Relaxed crystal structures

MnCrVO4 (Imma), relaxed in r2SCAN+U:
{"group": "Imma", "cell": {"a": 5.98, "b": 6.005, "c": 8.527}, "sites": [["Mn", "4e", 0, 0.25, 0.3744], ["Cr", "4a", 0, 0, 0], ["V", "4d", 0.25, 0.25, 0.75], ["O", "8h", 0, -0.0254, 0.235], ["O", "8i", 0.2211, 0.25, -0.0106]]}

LiMnCrO4 (Imma), relaxed in r2SCAN+U:
{"group": "Imma", "cell": {"a": 5.752, "b": 5.827, "c": 8.206}, "sites": [["Li", "4e", 0, 0.25, 0.3826], ["Cr", "4a", 0, 0, 0], ["Mn", "4d", 0.25, 0.25, 0.75], ["O", "8h", 0, -0.0307, 0.242], ["O", "8i", 0.2306, 0.25, -0.0193]]}

CuMnCrO4 (Imma), relaxed in r2SCAN+U:
{"group": "Imma", "cell": {"a": 5.911, "b": 5.897, "c": 8.273}, "sites": [["Cu", "4e", 0, 0.25, 0.3751], ["Cr", "4a", 0, 0, 0], ["Mn", "4d", 0.25, 0.25, 0.75], ["O", "8h", 0, -0.026, 0.24], ["O", "8i", 0.2242, 0.25, -0.016]]}

AgMnCrO4 (Imma), relaxed in r2SCAN+U:
{"group": "Imma", "cell": {"a": 5.981, "b": 6.195, "c": 8.539}, "sites": [["Ag", "4e", 0, 0.25, 0.3655], ["Cr", "4a", 0, 0, 0], ["Mn", "4d", 0.25, 0.25, 0.75], ["O", "8h", 0, -0.0488, 0.2337], ["O", "8i", 0.2122, 0.25, -0.0255]]}

NaMnCrO4 (Pnma), relaxed in r2SCAN+U:
{"group": "Pnma", "cell": {"a": 8.89, "b": 2.893, "c": 10.583}, "sites": [["Na", "4c", 0.7547, 0.25, 0.6609], ["Mn", "4c", 0.4157, 0.25, 0.1008], ["Cr", "4c", 0.436, 0.25, 0.6091], ["O", "4c", 0.211, 0.25, 0.1542], ["O", "4c", 0.115, 0.25, 0.4817], ["O", "4c", 0.526, 0.25, 0.7928], ["O", "4c", 0.4217, 0.25, 0.4259]]}

NaMnCrO4 (Imma), relaxed in r2SCAN+U:
{"group": "Imma", "cell": {"a": 5.915, "b": 6.086, "c": 8.478}, "sites": [["Na", "4e", 0, 0.25, 0.3741], ["Cr", "4a", 0, 0, 0], ["Mn", "4d", 0.25, 0.25, 0.75], ["O", "8h", 0, -0.0443, 0.2359], ["O", "8i", 0.2162, 0.25, -0.0256]]}

CsCoMnO4 (R3), relaxed in r2SCAN+U:
{"group": "R3", "cell": {"a": 5.592, "c": 14.645}, "sites": [["Cs", "3a", 0, 0, 0], ["Co", "3a", 0, 0, 0.483], ["Mn", "3a", 0, 0, 0.2342], ["O", "3a", 0, 0, 0.3497], ["O", "9b", 0.0262, 0.6105, 0.8594]]}

CuMnCrO4 (P4122), relaxed in r2SCAN+U:
{"group": "P4_122", "cell": {"a": 5.88, "c": 8.329}, "sites": [["Cu", "4c", 0.2485, 0.2485, 0.375], ["Cr", "4a", 0, 0.2523, 0], ["Mn", "4b", 0.5, 0.2512, 0], ["O", "8d", -0.0299, 0.2537, 0.2382], ["O", "8d", 0.5225, 0.2536, 0.2354]]}

NaMnCrO4 (P4122), relaxed in r2SCAN+U:
{"group": "P4_122", "cell": {"a": 6.002, "c": 8.468}, "sites": [["Na", "4c", 0.243, 0.243, 0.375], ["Cr", "4a", 0, 0.2589, 0], ["Mn", "4b", 0.5, 0.2574, 0], ["O", "8d", -0.0503, 0.2597, 0.2347], ["O", "8d", 0.5287, 0.2595, 0.2268]]}

NaMnCrO4 (Pnma), relaxed in r2SCAN+U:
{"group": "Pnma", "cell": {"a": 8.98, "b": 2.899, "c": 10.451}, "sites": [["Na", "4c", 0.7653, 0.25, 0.6582], ["Cr", "4c", 0.4161, 0.25, 0.0999], ["Mn", "4c", 0.4468, 0.25, 0.6157], ["O", "4c", 0.1885, 0.25, 0.1511], ["O", "4c", 0.115, 0.25, 0.4779], ["O", "4c", 0.5298, 0.25, 0.778], ["O", "4c", 0.4203, 0.25, 0.4309]]}

ZnNiMnO4 (Imma), relaxed in r2SCAN+U:
{"group": "Imma", "cell": {"a": 5.834, "b": 5.806, "c": 8.403}, "sites": [["Zn", "4e", 0, 0.25, 0.3894], ["Ni", "4a", 0, 0, 0], ["Mn", "4d", 0.25, 0.25, 0.75], ["O", "8h", 0, -0.0292, 0.2491], ["O", "8i", 0.2355, 0.25, -0.0264]]}

CuMnCrO4 (P2/m), relaxed in r2SCAN+U:
{"group": "P2/m", "cell": {"a": 5.086, "b": 2.915, "c": 5.991, "beta": 108.97}, "sites": [["Cu", "1f", 0, 0.5, 0.5], ["Cr", "1a", 0, 0, 0], ["Mn", "1e", 0.5, 0.5, 0], ["O", "2m", 0.4034, 0, 0.1671], ["O", "2n", 0.8941, 0.5, 0.1787]]}

CdMnCrO4 (P4122), relaxed in r2SCAN+U:
{"group": "P4_122", "cell": {"a": 5.982, "c": 9.111}, "sites": [["Cd", "4c", 0.2537, 0.2537, 0.375], ["Cr", "4a", 0, 0.2452, 0], ["Mn", "4b", 0.5, 0.2441, 0], ["O", "8d", -0.0259, 0.2535, 0.2233], ["O", "8d", 0.5458, 0.2534, 0.2412]]}
